Relaxed structures from a DFT study of Ta on Al's site in GaAl7N8 (Cm)

They can include metastable forms and reference structures, such as a clean host or a free molecule. Learned potentials proposed many of the starting structures, and made any amorphous part.

A periodic cell (Al27Ga4N32Ta, charge -2, atomic moments summing to 1.2 μB), relaxed in r2SCAN:
64
Lattice="-5.0094 -6.2314 -5.3961 5.0094 -6.2314 5.3961 -5.0098 -6.2314 5.3975" pbc="T T T"
Al -4.986 -7.815 -2.671
N -4.327 -9.339 -1.811
Al -2.428 -9.345 -1.773
N -4.41 -6.257 -1.779
Al -2.529 -6.247 -1.762
N -1.739 -9.322 -0.023
Al -4.998 -6.285 0.009
N -1.978 -6.234 0.024
Ga -0.042 -6.189 0.001
N -1.908 -3.099 0.039
Al -0.003 -3.119 0
Al -4.965 -12.359 0.061
Ga -4.96 -9.568 0.117
Ta -7.15 -10.811 0.85
Al -2.19 -10.907 0.917
N -4.351 -7.798 0.902
Al -2.453 -7.843 0.89
Al -2.516 -4.672 0.9
N 0.597 -4.619 0.941
N 0.619 -1.623 0.933
N -3.979 -11.049 1.017
N 0.54 -10.926 0.952
N 0.52 -7.683 1.013
Al -4.958 -10.916 2.623
N -6.92 -13.988 2.689
Al -5.031 -13.981 2.658
N -1.879 -14.001 2.677
Al 0.065 -10.908 2.736
Al -5.006 -7.831 2.654
N -1.911 -7.822 2.7
N -1.912 -4.66 2.697
N -1.802 -10.9 2.786
Al -0.027 -7.753 2.758
Al 0.005 -4.643 2.753
N -6.899 -10.896 2.906
N -4.511 -15.577 3.428
Al -2.618 -15.535 3.481
Al -2.511 -6.262 3.536
N -4.391 -6.247 3.505
N -4.375 -12.471 3.582
Al -2.476 -12.456 3.604
N -4.405 -9.355 3.605
Al -2.502 -9.365 3.603
N 0.636 -9.317 3.579
Al 2.515 -9.311 3.648
N 0.606 -6.203 3.631
Al 2.502 -6.227 3.604
N -2.702 -15.384 5.273
N -1.914 -6.392 5.29
N 3.158 -6.275 5.347
Al -4.722 -15.532 5.374
N -1.897 -12.444 5.417
N -1.955 -9.37 5.411
Ga -0.006 -9.337 5.408
Ga -4.936 -6.26 5.377
Al -2.612 -13.92 6.324
N 0.607 -10.959 6.286
Al -2.522 -10.906 6.309
Al -2.519 -7.826 6.301
N 0.625 -7.743 6.293
Al 2.517 -7.748 6.292
N -1.907 -14.018 8.087
N -1.916 -10.923 8.087
Al -0.031 -10.928 8.052

A periodic cell (Al27Ga4N32Ta, charge -4), relaxed in r2SCAN:
64
Lattice="-5.0094 -6.2314 -5.3961 5.0094 -6.2314 5.3961 -5.0098 -6.2314 5.3975" pbc="T T T"
Al -5.017 -7.83 -2.661
N -4.336 -9.327 -1.814
Al -2.456 -9.334 -1.777
N -4.444 -6.281 -1.77
Al -2.563 -6.253 -1.757
N -1.707 -9.258 -0.071
Al -5.028 -6.289 0.01
N -1.998 -6.234 0.028
Ga -0.061 -6.183 -0.007
N -1.942 -3.099 0.049
Al -0.042 -3.144 -0.006
Al -5.001 -12.225 0.157
Ga -4.992 -9.628 0.173
Al -1.99 -10.885 0.912
N 0.339 -10.916 0.939
Ta -7.076 -10.846 0.863
N -4.349 -7.77 0.884
Al -2.474 -7.848 0.879
Al -2.552 -4.673 0.886
N 0.569 -1.658 0.948
N -3.775 -10.957 0.987
N 0.515 -7.679 1.024
N 0.558 -4.627 0.973
Al -5.015 -10.922 2.469
Al -5.063 -13.927 2.626
Al -5.053 -7.891 2.609
N -6.951 -13.987 2.681
N -1.906 -14.002 2.688
N -1.936 -7.837 2.687
N -1.956 -4.674 2.679
Al 0.086 -10.905 2.766
Al -0.055 -7.726 2.773
Al -0.041 -4.642 2.821
N -7.042 -10.9 2.943
N -1.773 -10.903 2.856
N -4.523 -15.556 3.393
N -4.443 -6.264 3.44
Al -2.633 -15.548 3.491
Al -2.566 -6.28 3.523
N -4.387 -12.45 3.579
Al -2.5 -12.446 3.609
N -4.437 -9.373 3.611
Al -2.543 -9.381 3.6
N 0.597 -9.285 3.59
Al 2.468 -6.23 3.625
Al 2.476 -9.313 3.654
N 0.578 -6.2 3.666
N -2.729 -15.434 5.285
N -2.09 -6.428 5.267
Ga -4.899 -6.299 5.337
N 3.188 -6.312 5.327
Al -4.731 -15.517 5.355
N -1.927 -12.463 5.436
N -1.997 -9.387 5.425
Ga -0.047 -9.293 5.412
Al -2.618 -13.964 6.33
Al -2.564 -10.921 6.324
N 0.568 -10.942 6.262
Al -2.57 -7.835 6.3
N 0.621 -7.711 6.279
Al 2.501 -7.734 6.29
Al -0.059 -10.918 8.036
N -1.948 -14.019 8.097
N -1.941 -10.924 8.094

A periodic cell (Al27Ga4N32Ta, charge -4, atomic moments summing to 1.1 μB), relaxed in r2SCAN:
64
Lattice="-5.0094 -6.2314 -5.3961 5.0094 -6.2314 5.3961 -5.0098 -6.2314 5.3975" pbc="T T T"
Al -5.007 -7.821 -2.665
Al -2.544 -6.223 -1.873
Al -2.466 -9.359 -1.765
N -4.365 -9.348 -1.803
N -4.441 -6.268 -1.773
N -1.725 -9.277 -0.062
Al -5.023 -6.294 0.007
N -2.019 -6.24 -0.013
Ga -0.08 -6.19 -0.009
Al -0.025 -3.132 -0.017
N -1.927 -3.079 0.067
Al -5.015 -12.289 0.182
Ga -5 -9.63 0.154
Al -2.489 -7.849 0.847
Ta -7.148 -10.945 0.924
Al -2.027 -10.881 0.922
N 0.32 -10.902 0.944
N -4.385 -7.805 0.889
Al -2.545 -4.67 0.86
N 0.587 -1.641 0.939
N -3.823 -10.962 0.983
N 0.512 -7.675 1.025
N 0.567 -4.625 0.95
Al -5.015 -10.979 2.502
Al -5.068 -13.941 2.634
Al -5.042 -7.857 2.641
N -1.945 -7.839 2.648
N -6.938 -14.054 2.715
N -1.897 -14.004 2.707
N -1.942 -4.663 2.656
Al 0.06 -10.904 2.766
Al -0.066 -7.724 2.77
Al -0.031 -4.653 2.771
N -1.799 -10.895 2.857
N -6.949 -10.807 3.008
N -4.513 -15.564 3.403
Al -2.628 -15.557 3.513
Al -2.551 -6.271 3.471
N -4.432 -6.248 3.461
N -4.376 -12.469 3.594
Al -2.494 -12.449 3.623
N -4.433 -9.367 3.592
Al -2.542 -9.358 3.61
N 0.595 -9.285 3.589
Al 2.464 -6.223 3.624
Al 2.477 -9.261 3.683
N 0.576 -6.191 3.665
N -1.968 -6.447 5.156
N -2.737 -15.468 5.315
N 3.167 -6.303 5.338
Al -4.735 -15.515 5.356
N -1.922 -12.464 5.439
N -2.002 -9.356 5.436
Ga -0.057 -9.305 5.415
Ga -4.923 -6.284 5.355
Al -2.623 -13.97 6.328
N 0.572 -10.953 6.267
Al -2.552 -10.907 6.316
Al -2.541 -7.732 6.325
N 0.633 -7.74 6.29
Al 2.507 -7.738 6.312
Al -0.059 -10.912 8.039
N -1.937 -13.999 8.097
N -1.943 -10.929 8.093

A periodic cell (Al27Ga4N32Ta, charge -3, atomic moments summing to 0.6 μB), relaxed in r2SCAN:
64
Lattice="-5.0094 -6.2314 -5.3961 5.0094 -6.2314 5.3961 -5.0098 -6.2314 5.3975" pbc="T T T"
Al -4.988 -7.822 -2.665
N -4.31 -9.327 -1.812
Al -2.428 -9.341 -1.773
N -4.418 -6.263 -1.78
Al -2.535 -6.254 -1.76
N -1.725 -9.313 -0.03
Al -4.997 -6.287 0.007
N -1.973 -6.237 0.024
Ga -0.038 -6.182 -0.004
N -1.915 -3.097 0.042
Al -0.01 -3.127 0.005
Al -5.007 -12.299 0.055
Ga -4.995 -9.605 0.155
Ta -7.096 -10.777 0.837
Al -2.142 -10.906 0.92
N 0.523 -10.922 0.944
N -4.325 -7.777 0.89
Al -2.447 -7.843 0.888
Al -2.52 -4.676 0.891
N 0.608 -1.633 0.942
N -3.923 -11.058 1.025
N 0.529 -7.686 1.012
N 0.589 -4.62 0.964
Al -5.028 -13.962 2.646
Al -4.995 -10.878 2.578
Al -5.018 -7.864 2.622
N -6.916 -13.99 2.69
N -1.883 -13.999 2.678
Al 0.084 -10.907 2.733
N -1.907 -7.829 2.698
N -1.927 -4.673 2.685
N -1.783 -10.898 2.805
Al -0.025 -7.745 2.759
Al -0.012 -4.635 2.798
N -6.928 -10.916 2.925
N -4.505 -15.571 3.416
Al -2.608 -15.545 3.479
N -4.4 -6.26 3.482
Al -2.52 -6.274 3.548
N -4.377 -12.454 3.574
Al -2.483 -12.45 3.602
N -4.403 -9.353 3.618
Al -2.506 -9.368 3.607
N 0.633 -9.31 3.578
Al 2.514 -9.325 3.644
N 0.609 -6.205 3.634
Al 2.499 -6.228 3.612
N -2.697 -15.393 5.269
N -1.948 -6.417 5.297
N 3.178 -6.283 5.342
Al -4.714 -15.535 5.37
N -1.9 -12.45 5.421
N -1.963 -9.382 5.42
Ga -0.013 -9.318 5.409
Ga -4.912 -6.268 5.364
Al -2.598 -13.937 6.33
N 0.602 -10.951 6.275
Al -2.531 -10.914 6.319
Al -2.529 -7.831 6.305
N 0.622 -7.719 6.282
Al 2.51 -7.739 6.287
Al -0.028 -10.929 8.046
N -1.918 -14.017 8.098
N -1.912 -10.925 8.092

A periodic cell (Al27Ga4N32Ta, charge -3, atomic moments summing to 1.6 μB), relaxed in r2SCAN:
64
Lattice="-5.0094 -6.2314 -5.3961 5.0094 -6.2314 5.3961 -5.0098 -6.2314 5.3975" pbc="T T T"
Al -4.98 -7.815 -2.669
Al -2.517 -6.222 -1.861
Al -2.436 -9.359 -1.767
N -4.334 -9.346 -1.809
N -4.415 -6.255 -1.781
N -1.743 -9.325 -0.03
Al -4.993 -6.29 0.004
N -1.994 -6.242 -0.011
Ga -0.059 -6.189 -0.006
Al -4.975 -12.359 0.068
Ga -5.003 -9.602 0.129
N -1.902 -3.079 0.059
Ta -7.188 -10.895 0.899
Al -2.167 -10.903 0.928
N 0.466 -10.907 0.947
N -4.363 -7.807 0.896
Al -2.465 -7.847 0.859
Al -2.515 -4.674 0.87
N 0.596 -4.62 0.937
N 0.619 -1.617 0.935
N -3.961 -11.045 1.019
N 0.52 -7.676 1.012
Al -4.962 -10.919 2.623
N -6.901 -14.04 2.717
Al -5.029 -13.979 2.657
N -1.875 -14.005 2.699
Al 0.064 -10.906 2.741
Al -5.006 -7.835 2.652
N -1.914 -7.831 2.661
N -1.911 -4.662 2.666
Al 0.002 -4.647 2.75
N -1.804 -10.895 2.81
Al -0.033 -7.745 2.754
N -6.853 -10.828 2.994
N -4.5 -15.581 3.419
Al -2.608 -15.555 3.504
Al -2.506 -6.265 3.496
N -4.39 -6.245 3.496
N -4.364 -12.474 3.587
Al -2.473 -12.457 3.617
N -4.391 -9.345 3.608
Al -2.498 -9.348 3.616
N 0.632 -9.306 3.583
N 0.617 -6.199 3.628
Al 2.504 -6.224 3.608
Al 2.518 -9.279 3.67
N -1.866 -6.442 5.185
N -2.728 -15.422 5.296
Al -4.724 -15.527 5.368
N -1.895 -12.452 5.427
N -1.965 -9.353 5.432
Al -5.006 -9.344 5.397
Ga -0.021 -9.325 5.414
Ga -4.93 -6.259 5.377
N 3.159 -6.278 5.352
Al -2.609 -13.945 6.326
N 0.605 -10.959 6.277
Al -2.523 -10.901 6.311
Al -2.507 -7.737 6.326
N 0.638 -7.744 6.297
Al 2.522 -7.744 6.311
Al -0.029 -10.925 8.046
N -1.904 -14.003 8.094
N -1.912 -10.929 8.088

A periodic cell (Al27Ga4N32Ta, charge -1, atomic moments summing to 0.6 μB), relaxed in r2SCAN:
64
Lattice="-5.0094 -6.2314 -5.3961 5.0094 -6.2314 5.3961 -5.0098 -6.2314 5.3975" pbc="T T T"
Al -4.975 -7.807 -2.68
N -4.32 -9.337 -1.822
Al -2.422 -9.35 -1.773
N -4.409 -6.242 -1.79
Al -2.522 -6.247 -1.776
Al -2.477 -3.092 -1.767
N -1.793 -9.357 0.005
Al -4.984 -6.277 0.008
N -1.974 -6.23 0.01
Ga -0.04 -6.188 0.019
N -1.891 -3.113 0.022
Ga -5.004 -9.477 0.062
Ta -7.127 -10.72 0.809
Al -2.381 -10.913 0.915
N 0.631 -10.915 0.948
N -4.344 -7.788 0.912
Al -2.448 -7.834 0.896
Al -2.507 -4.678 0.903
N 0.607 -4.612 0.939
N 0.63 -1.595 0.925
N -4.23 -11.101 1.036
N 0.5 -7.689 1.011
N -6.911 -13.991 2.693
Al -5.025 -13.998 2.667
N -1.868 -14.011 2.675
N -1.853 -10.905 2.741
Al 0.039 -10.91 2.706
Al -4.995 -7.818 2.667
N -1.906 -7.81 2.717
Al -0.023 -7.771 2.749
N -1.907 -4.659 2.703
Al 0.011 -4.644 2.743
N -6.825 -10.911 2.84
Al -4.904 -10.922 2.758
N -4.532 -15.589 3.436
Al -2.631 -15.535 3.469
N -4.379 -6.244 3.537
N -4.356 -12.499 3.607
Al -2.46 -12.476 3.612
Al -2.487 -9.354 3.608
N -4.385 -9.343 3.62
N 0.645 -9.341 3.567
Al -2.495 -6.248 3.56
N 0.621 -6.218 3.606
Al 2.516 -6.23 3.593
N -2.76 -15.345 5.255
N -1.829 -6.339 5.34
Al -4.752 -15.537 5.377
N -1.884 -12.437 5.415
N -1.94 -9.357 5.408
Ga 0.009 -9.37 5.404
Al -4.997 -9.335 5.41
Al 0.101 -6.254 5.39
N 3.106 -6.251 5.371
Ga -4.967 -6.227 5.395
Al -2.624 -13.899 6.327
N 0.619 -10.968 6.296
Al -2.513 -10.898 6.308
Al -2.504 -7.813 6.308
N 0.645 -7.788 6.302
Al 2.534 -7.776 6.292
N -1.898 -14.02 8.085
N -1.912 -10.927 8.086
Al -0.029 -10.938 8.056

A periodic cell (Al27Ga4N32Ta, charge -1, atomic moments summing to 1.9 μB), relaxed in r2SCAN:
64
Lattice="-5.0094 -6.2314 -5.3961 5.0094 -6.2314 5.3961 -5.0098 -6.2314 5.3975" pbc="T T T"
Al -5.01 -7.799 -2.683
N -4.374 -9.346 -1.825
Al -2.481 -9.349 -1.792
N -4.42 -6.248 -1.782
Al -2.532 -6.26 -1.742
N -7.042 -9.119 -0.138
Al -4.994 -12.41 0.031
Ga -5.013 -9.435 0.043
N -1.841 -9.332 -0.02
Al -5.012 -6.248 0.012
N -1.966 -6.25 0.042
Ga -0.019 -6.22 -0.002
N -1.906 -3.098 0.044
Al -0.003 -3.123 0.002
Ta -7.163 -10.875 0.889
Al -2.323 -10.909 0.91
N 0.586 -10.876 0.921
N -4.391 -7.779 0.913
Al -2.5 -7.829 0.902
N 0.599 -7.79 0.941
Al -2.506 -4.671 0.907
N 0.598 -4.64 0.938
N 0.612 -1.612 0.934
N -4.139 -10.986 0.961
N -6.917 -14.008 2.701
Al -5.016 -13.99 2.686
N -1.893 -13.986 2.668
Al -4.99 -10.909 2.656
N -1.834 -10.898 2.739
Al 0.051 -10.903 2.717
Al -5.013 -7.82 2.682
N -1.896 -7.824 2.677
Al -0.004 -7.779 2.716
N -1.912 -4.666 2.707
Al -0.004 -4.667 2.733
N -6.906 -10.907 2.94
Al -2.546 -15.528 3.513
Al -2.509 -6.273 3.534
N -4.393 -6.244 3.522
N -4.437 -15.569 3.555
N -4.374 -12.461 3.573
Al -2.478 -12.447 3.599
N -4.404 -9.351 3.606
Al -2.502 -9.359 3.596
N 0.625 -9.328 3.577
N 0.605 -6.225 3.604
Al 2.504 -6.225 3.597
Al 2.505 -9.314 3.66
N -1.91 -6.426 5.28
Al -4.946 -15.562 5.389
N -1.904 -12.42 5.409
N -1.958 -9.377 5.403
Ga -0.012 -9.338 5.408
N 3.122 -6.251 5.363
Ga -4.955 -6.246 5.385
Al -2.536 -13.937 6.305
Al -2.519 -10.902 6.312
N 0.614 -10.941 6.312
Al -2.522 -7.842 6.303
N 0.62 -7.752 6.313
Al 2.512 -7.756 6.293
N -1.908 -14.02 8.095
N -1.901 -10.907 8.096
Al -0.006 -10.909 8.086

A periodic cell (Al27Ga4N32Ta, charge +1, atomic moments summing to 0.7 μB), relaxed in r2SCAN:
64
Lattice="-5.0094 -6.2314 -5.3961 5.0094 -6.2314 5.3961 -5.0098 -6.2314 5.3975" pbc="T T T"
Al -5.012 -7.785 -2.702
N -4.377 -9.345 -1.856
Al -2.482 -9.359 -1.815
N -4.432 -6.232 -1.793
Al -2.54 -6.287 -1.737
N -6.951 -9.211 -0.106
N -1.926 -9.356 0
Ga -4.961 -9.297 -0.035
Al -0.019 -9.324 -0.008
N -1.957 -6.249 0.033
Ga -0.01 -6.226 0.006
N -1.897 -3.109 0.032
Al 0.005 -3.112 0.011
Ta -7.345 -10.851 0.923
N -4.495 -10.936 0.924
Al -2.535 -10.905 0.903
N 0.602 -10.855 0.929
N -4.396 -7.751 0.928
Al -2.503 -7.804 0.919
N 0.609 -7.817 0.92
Al -2.501 -4.675 0.911
N 0.608 -4.64 0.923
N 0.609 -1.579 0.92
N -6.914 -14.015 2.702
Al -5.014 -14.012 2.699
N -1.894 -14.004 2.681
N -1.919 -10.901 2.691
Al -0.018 -10.895 2.725
Al -5.012 -7.793 2.705
N -1.893 -7.813 2.694
Al 0.001 -7.797 2.699
N -1.903 -4.672 2.712
Al 0.001 -4.675 2.698
Al -4.96 -10.908 2.766
N -6.878 -10.94 2.868
Al -2.542 -15.55 3.508
N -4.434 -15.576 3.591
N -4.373 -12.475 3.573
Al -2.481 -12.465 3.6
N -4.41 -9.337 3.608
Al -2.508 -9.346 3.6
N 0.623 -9.347 3.57
Al -2.501 -6.26 3.556
N -4.391 -6.234 3.558
N 0.607 -6.235 3.577
Al 2.503 -6.229 3.579
Al 2.506 -9.32 3.658
N -1.853 -6.349 5.338
Al 0.001 -12.45 5.409
N -1.9 -12.437 5.399
N -1.954 -9.365 5.396
Ga -0.008 -9.355 5.409
Al 0.052 -6.283 5.366
N 3.035 -6.223 5.386
Ga 4.996 -6.236 5.385
Al -2.523 -13.946 6.305
Al -2.511 -10.904 6.304
N 0.62 -10.935 6.324
Al -2.517 -7.833 6.305
N 0.625 -7.772 6.325
Al 2.512 -7.782 6.301
N -1.905 -14.036 8.091
N -1.896 -10.914 8.091
Al -0.002 -10.91 8.094

A periodic cell (Al27Ga4N32Ta, charge +2), relaxed in r2SCAN:
64
Lattice="-5.0094 -6.2314 -5.3961 5.0094 -6.2314 5.3961 -5.0098 -6.2314 5.3975" pbc="T T T"
Al -5.021 -7.857 -2.71
N -4.375 -9.359 -1.834
Al -2.483 -9.355 -1.811
N -4.392 -6.286 -1.77
Al -2.441 -6.265 -1.785
Al -2.416 -3.083 -1.78
N -1.9 -9.35 0
N -6.972 -9.339 -0.009
Ga -5.017 -9.344 -0.008
N -1.957 -6.234 0.009
Ga -0.003 -6.224 0.012
N -1.898 -3.111 0.014
Al 0.007 -3.125 0.015
Al -5.02 -6.252 0.067
Al -2.541 -10.898 0.849
Al -7.44 -10.909 0.87
N -4.414 -10.939 0.928
N 0.634 -10.873 0.857
N -4.388 -7.773 0.927
Al -2.499 -7.797 0.906
N 0.615 -7.83 0.924
Al -2.494 -4.669 0.91
N 0.618 -4.642 0.928
N 0.616 -1.585 0.924
N -6.901 -14.025 2.697
Al -5.004 -14.018 2.695
N -1.896 -14.017 2.702
N -6.962 -10.909 2.704
Al -5.025 -10.905 2.703
N -1.899 -10.897 2.701
Ta 0.053 -10.9 2.7
Al -5.005 -7.79 2.693
N -1.896 -7.798 2.701
Al -0.011 -7.723 2.684
N -1.895 -4.668 2.7
Al 0.001 -4.672 2.703
N -4.376 -6.232 3.539
N -4.411 -15.576 3.578
Al -2.511 -15.584 3.584
N -4.402 -12.458 3.559
Al -2.528 -12.508 3.625
N -4.438 -9.35 3.602
Al -2.554 -9.297 3.619
N 0.649 -9.286 3.591
Al -2.483 -6.224 3.588
N 0.598 -6.219 3.602
Al 2.497 -6.222 3.581
Al -5.018 -15.531 5.345
Ga -5.035 -6.289 5.337
N -1.902 -12.463 5.396
N -1.965 -9.348 5.394
N -1.902 -6.238 5.391
Al 0.003 -6.234 5.391
N 3.048 -6.227 5.393
Ga -0.027 -9.331 5.473
Al -2.501 -14.02 6.306
Al -2.506 -10.911 6.309
N 0.619 -10.94 6.309
Al -2.5 -7.781 6.304
Al 2.508 -7.789 6.303
N 0.621 -7.743 6.321
N -1.894 -14.008 8.096
N -1.89 -10.909 8.094
Al 0.003 -10.905 8.094

A periodic cell (Al27Ga4N32Ta, atomic moments summing to 1.4 μB), relaxed in r2SCAN:
64
Lattice="-5.0094 -6.2314 -5.3961 5.0094 -6.2314 5.3961 -5.0098 -6.2314 5.3975" pbc="T T T"
Al -5.03 -7.855 -2.689
N -4.382 -9.384 -1.841
Al -2.494 -9.355 -1.813
Al -2.504 -6.283 -1.772
Al -2.457 -3.06 -1.764
N -4.384 -6.442 -1.674
N -6.95 -9.334 -0.016
Ga -5.004 -9.347 -0.008
N -1.916 -9.343 -0.009
N -1.943 -6.234 0.017
Ga 0.001 -6.227 0.005
N -1.883 -3.113 0.026
Al -5.03 -6.275 0.06
Al -7.488 -10.909 0.843
N -4.413 -10.934 0.931
Al -2.506 -10.9 0.91
N -4.39 -7.789 0.949
Al -2.506 -7.797 0.91
N 0.603 -7.83 0.924
Al -2.51 -4.671 0.9
N 0.614 -4.644 0.927
N 0.604 -1.577 0.926
N -6.896 -14.027 2.695
Al -5.005 -14.002 2.696
N -1.908 -14.028 2.7
N -6.999 -10.903 2.704
Al -5.037 -10.907 2.706
N -1.923 -10.905 2.701
Ta 0.292 -10.901 2.703
Al -5.002 -7.8 2.702
N -1.904 -7.794 2.702
Al -0.018 -7.728 2.702
N -1.911 -4.67 2.698
Al -0.013 -4.672 2.695
N -4.381 -6.243 3.527
N -4.419 -15.563 3.555
Al -2.522 -15.576 3.586
N -4.399 -12.454 3.566
Al -2.487 -12.46 3.597
N -4.435 -9.354 3.606
Al -2.514 -9.355 3.591
Al -2.494 -6.234 3.591
N 0.593 -6.196 3.592
Al 2.49 -6.222 3.58
N 0.68 -9.143 3.674
Al -5.03 -15.545 5.334
N -1.919 -12.468 5.411
Al -4.994 -9.351 5.412
N -1.977 -9.343 5.403
Ga -0.035 -9.311 5.447
N -1.885 -6.243 5.386
Al 0.016 -6.228 5.392
N 3.035 -6.233 5.385
N -4.352 -17.098 6.079
Al -2.511 -14.029 6.305
Al -2.508 -10.91 6.306
N 0.602 -10.937 6.301
Al -2.511 -7.773 6.306
Al 2.502 -7.788 6.305
N 0.618 -7.734 6.335
N -1.883 -14.001 8.091
N -1.89 -10.909 8.093
Al 0.005 -10.907 8.089
Ga -0.033 -12.491 10.734

A periodic cell (Al27Ga4N32Ta, charge -2, atomic moments summing to 1.2 μB), relaxed in r2SCAN:
64
Lattice="-5.0094 -6.2314 -5.3961 5.0094 -6.2314 5.3961 -5.0098 -6.2314 5.3975" pbc="T T T"
Al -5.031 -7.741 -2.745
N -4.4 -9.351 -1.894
Al -2.525 -9.352 -1.843
Al -2.503 -6.249 -1.782
Al -2.476 -3.129 -1.783
N -4.379 -6.323 -1.705
N -6.825 -9.284 -0.05
N -1.966 -9.323 -0.051
Ga -4.914 -9.311 -0.035
Al -0.037 -9.31 -0.001
Al -5.013 -6.248 0.028
N -1.959 -6.242 0.024
Ga -0.015 -6.229 0.004
N -1.908 -3.163 0.029
Al -0.008 -3.143 0.006
Ga -0.198 -12.475 0.186
Al -2.403 -10.969 0.892
Al -7.214 -10.877 0.874
N -4.401 -10.938 0.894
Al -2.516 -7.802 0.923
N 0.616 -7.783 0.902
Al -2.532 -4.697 0.927
N 0.602 -4.657 0.915
N 0.645 -1.684 0.901
N -4.387 -7.747 0.978
Ta 0.061 -10.932 2.29
N -6.921 -14.02 2.694
Al -5.037 -14.03 2.707
N -1.934 -14.048 2.689
N -6.841 -10.929 2.737
Al -4.924 -10.918 2.704
Al -5.022 -7.776 2.748
N -1.944 -7.793 2.723
Al -0.039 -7.847 2.681
N -1.941 -4.684 2.719
Al -0.039 -4.675 2.683
N -2.101 -10.917 2.761
Al 2.419 -6.276 3.518
N 0.531 -6.24 3.516
N -4.445 -15.567 3.589
Al -2.529 -15.585 3.612
N -4.408 -12.498 3.575
Al -2.512 -12.494 3.607
Al -2.544 -9.353 3.609
N -4.446 -9.341 3.616
N 0.674 -9.267 3.657
N -4.445 -6.234 3.664
Al -2.535 -6.235 3.652
N 2.788 -6.359 5.294
N -1.91 -12.476 5.409
N -1.963 -9.362 5.402
Ga -0.023 -9.378 5.409
N -1.819 -6.265 5.395
Al 0.099 -6.271 5.36
N -3.961 -16.843 6.115
Al -2.498 -14.048 6.285
Al -2.516 -10.919 6.291
Al 2.436 -7.853 6.3
Al -2.499 -7.787 6.291
N 0.591 -10.96 6.363
N 0.566 -7.8 6.353
N -1.904 -14.049 8.071
N -1.922 -10.929 8.087
Al -0.02 -10.927 8.152

A periodic cell (Al27Ga4N32Ta, charge -4), relaxed in r2SCAN:
64
Lattice="-5.0094 -6.2314 -5.3961 5.0094 -6.2314 5.3961 -5.0098 -6.2314 5.3975" pbc="T T T"
Al -5.043 -7.848 -2.712
N -4.378 -9.417 -1.915
Al -2.519 -9.348 -1.857
Al -2.642 -6.198 -1.933
Al -2.514 -3.167 -1.868
Al -7.515 -9.406 -1.801
N -4.515 -6.423 -1.679
N -6.772 -9.425 -0.124
N -2.03 -9.262 -0.082
N -2.061 -6.2 -0.07
Ga -0.119 -6.134 -0.087
Ga -4.893 -9.377 -0.037
N -1.932 -3.155 -0.012
Al -0.031 -3.138 -0.024
Ga 0.036 -12.367 0.153
Al -0.101 -9.305 0.158
N -4.285 -10.963 0.891
Al -2.287 -10.905 0.893
Al -2.535 -7.76 0.88
N 0.446 -7.591 0.865
Al -2.574 -4.687 0.87
N 0.582 -4.634 0.894
N 0.579 -1.7 0.914
Al -7.374 -10.989 0.991
N -4.404 -7.784 0.98
Ta 0.246 -10.863 2.274
N -1.931 -14.095 2.677
N -6.912 -14.028 2.68
Al -4.829 -10.934 2.688
Al -5.021 -7.812 2.737
N -1.938 -7.814 2.693
Al -0.032 -7.847 2.661
N -1.929 -4.723 2.655
Al -0.023 -4.72 2.661
Al -5.02 -14.045 2.752
N -2.013 -10.977 2.775
N -6.668 -10.93 2.79
N -4.351 -12.513 3.56
Al -2.461 -12.538 3.639
Al -2.484 -9.388 3.603
N -4.378 -9.344 3.615
N -4.389 -6.261 3.608
Al -2.494 -6.265 3.606
N 0.578 -6.255 3.554
Al 2.475 -6.291 3.569
N -4.432 -15.614 3.68
N 0.617 -9.253 3.744
N 2.965 -6.322 5.344
Al -0.078 -12.538 5.449
N -1.995 -9.373 5.434
N -1.801 -6.288 5.353
Al 0.099 -6.263 5.388
N -1.97 -12.567 5.465
Ga -0.059 -9.366 5.471
Al -2.663 -14.27 6.31
Al -2.541 -10.972 6.296
Al -2.56 -7.755 6.305
Al 2.485 -7.832 6.28
N 0.55 -10.978 6.376
N 0.6 -7.791 6.385
N -3.634 -15.917 6.754
N -1.899 -14.052 8.084
N -1.914 -10.942 8.099
Al -0.018 -10.941 8.175

A periodic cell (Al27Ga4N32Ta, charge -4, atomic moments summing to 1.2 μB), relaxed in r2SCAN:
64
Lattice="-5.0094 -6.2314 -5.3961 5.0094 -6.2314 5.3961 -5.0098 -6.2314 5.3975" pbc="T T T"
Al -5.022 -7.772 -2.755
N -4.376 -9.379 -1.922
Al -7.496 -9.391 -1.816
Al -2.513 -9.359 -1.843
Al -2.546 -6.264 -1.833
N -4.415 -6.383 -1.673
N -6.783 -9.412 -0.129
N -1.997 -9.283 -0.064
Ga -0.093 -6.14 -0.064
Ga -4.903 -9.368 -0.049
N -2.027 -6.215 -0.018
N -1.944 -3.161 -0.04
Al -0.043 -3.142 -0.037
Al -0.041 -9.341 0.148
Ga 0.038 -12.347 0.178
Al -7.427 -10.954 0.932
N -4.314 -10.959 0.886
Al -2.317 -10.934 0.888
Al -2.519 -7.784 0.901
N 0.448 -7.609 0.863
Al -2.566 -4.679 0.875
N 0.589 -4.632 0.893
N 0.603 -1.713 0.883
N -4.396 -7.785 0.967
Ta 0.167 -10.916 2.308
N -1.922 -14.073 2.671
N -6.899 -14.045 2.683
Al -4.894 -10.94 2.674
Al -0.018 -7.852 2.67
Al -5.021 -7.807 2.73
N -1.932 -7.82 2.705
N -1.918 -4.714 2.657
Al -0.015 -4.699 2.662
Al -5.006 -14.051 2.752
N -6.759 -10.99 2.764
N -2.052 -10.949 2.766
Al 2.428 -9.398 3.458
N -4.374 -12.502 3.56
Al -2.484 -12.521 3.625
N -4.411 -9.361 3.596
Al -2.508 -9.382 3.613
N -4.381 -6.267 3.596
Al -2.494 -6.263 3.603
Al 2.477 -6.288 3.562
N 0.576 -6.244 3.552
N -4.41 -15.615 3.672
N 0.576 -9.249 3.77
N 2.952 -6.324 5.33
N -1.95 -12.56 5.44
Al -0.052 -12.519 5.447
N -1.995 -9.382 5.435
N -1.816 -6.286 5.363
Al 0.087 -6.262 5.386
Ga -0.062 -9.366 5.486
Al -2.665 -14.274 6.328
Al -2.533 -10.974 6.293
Al -2.546 -7.782 6.295
Al 2.488 -7.835 6.265
N 0.56 -10.972 6.385
N 0.601 -7.784 6.389
N -3.619 -15.887 6.848
N -1.887 -14.038 8.081
N -1.91 -10.941 8.096
Al -0.01 -10.948 8.18
